Relaxed surfaces of CoNi2Mn3 (C2/m)

Miller indices refer to the conventional cell with roughly a = 4.5 Å, b = 7.7 Å, c = 4.3 Å, beta = 109.9°. A slab's termination, or an adsorbate's site, needn't be the most stable one. Unless it was free, the lattice is the bulk crystal's, which may come from another functional.

A (100) slab (6 Co, 18 Mn and 12 Ni atoms, net moment 35.6 μB), relaxed in r2SCAN:
36
Lattice="4.3256 0 0 0 7.9132 0 0 0 24.8921" pbc="T T F"
Mn 1.577 1.336 6.688
Mn 1.577 6.577 6.688
Mn 1.579 3.957 6.869
Co 3.722 0 7.422
Ni 3.74 2.634 7.393
Ni 3.74 5.28 7.393
Mn 1.379 0 9.08
Mn 1.402 2.616 9.127
Mn 1.402 5.297 9.127
Co 3.489 3.957 9.337
Ni 3.529 1.284 9.438
Ni 3.529 6.629 9.438
Mn 0.685 3.957 11.346
Co 2.839 0 11.415
Mn 0.71 1.319 11.368
Ni 2.831 2.676 11.413
Ni 2.831 5.237 11.413
Mn 0.71 6.594 11.368
Mn 4.27 0 13.546
Ni 2.124 1.28 13.479
Mn 4.246 2.638 13.524
Co 2.116 3.957 13.477
Mn 4.246 5.276 13.524
Ni 2.124 6.633 13.479
Ni 1.426 2.673 15.454
Ni 1.426 5.241 15.454
Co 1.466 0 15.555
Mn 3.553 1.341 15.765
Mn 3.576 3.957 15.812
Mn 3.553 6.573 15.765
Ni 1.216 1.323 17.499
Co 1.234 3.957 17.47
Ni 1.216 6.59 17.499
Mn 3.376 0 18.023
Mn 3.378 2.62 18.204
Mn 3.378 5.293 18.204

A (13-1) slab (6 Co, 18 Mn and 12 Ni atoms, net moment 35.4 μB), relaxed in r2SCAN:
36
Lattice="5.1113 0 0 -1.0587 6.6851 0 0 0 24.9533" pbc="T T F"
Mn 0.022 6.11 6.849
Mn 2.55 1.641 7.009
Mn 3.852 3.85 7.051
Ni -0.038 1.646 7.338
Ni 2.546 6.089 7.322
Co 1.263 3.897 7.419
Mn 3.94 5.371 9.225
Mn 1.234 0.891 9.253
Co 3.755 0.897 9.311
Ni -0.01 3.126 9.338
Mn 2.611 3.088 9.291
Ni 1.332 5.349 9.333
Ni 2.392 0.212 11.401
Mn 4.964 0.21 11.396
Mn 1.202 2.451 11.424
Co -0.007 4.687 11.412
Mn 2.556 4.685 11.394
Ni 3.752 2.455 11.471
Co 2.417 1.784 13.541
Mn 1.208 4.02 13.529
Ni 3.769 4.017 13.483
Mn -0.146 1.787 13.56
Ni 0.018 6.26 13.552
Mn 2.557 6.262 13.558
Ni 1.077 1.122 15.62
Ni 2.419 3.346 15.615
Co 3.766 5.574 15.642
Mn 3.581 1.1 15.729
Mn -0.202 3.383 15.663
Mn 1.175 5.581 15.7
Co 1.146 2.575 17.534
Ni 4.975 0.383 17.631
Ni 2.447 4.826 17.615
Mn 3.669 2.621 17.902
Mn -0.141 4.831 17.945
Mn 2.388 0.362 18.104

A (001) slab (3 Co, 9 Mn and 6 Ni atoms, net moment 17.8 μB), relaxed in r2SCAN with the first 6 atoms held:
18
Lattice="4.5504 0 0 2.3303 3.9084 0 0 0 24.4924" pbc="T T F"
Co 3.848 1.237 11.225
Ni 1.614 2.553 11.225
Ni 3.861 3.83 11.225
Mn 2.355 1.207 13.267
Mn 4.638 2.504 13.267
Mn 2.386 3.81 13.267
Co 0 0 7.212
Ni 2.293 1.267 7.232
Ni 4.618 2.588 7.232
Mn 0.785 1.263 9.182
Mn 3.09 2.571 9.168
Mn 5.393 3.881 9.182
Ni 0.827 1.149 15.31
Co 3.153 2.461 15.32
Ni 5.471 3.787 15.31
Mn 1.658 2.43 17.301
Mn 3.944 3.729 17.301
Mn 3.917 1.116 17.427

A (010) slab (3 Co, 9 Mn and 6 Ni atoms, net moment 17.2 μB), relaxed in r2SCAN:
18
Lattice="4.4949 0 0 1.4226 4.085 0 0 0 24.8184" pbc="T T F"
Mn 2.959 2.042 6.995
Ni 0 0 7.386
Mn 0.711 2.042 8.424
Co 2.247 0 8.455
Mn 2.959 2.042 9.722
Ni 0 0 9.82
Ni 2.247 0 11.125
Mn 0.711 2.042 11.096
Co 0 0 12.409
Mn 2.959 2.042 12.409
Ni 2.247 0 13.693
Mn 0.711 2.042 13.722
Ni 0 0 14.998
Mn 2.959 2.042 15.097
Co 2.247 0 16.364
Mn 0.711 2.042 16.395
Ni 0 0 17.432
Mn 2.959 2.042 17.824
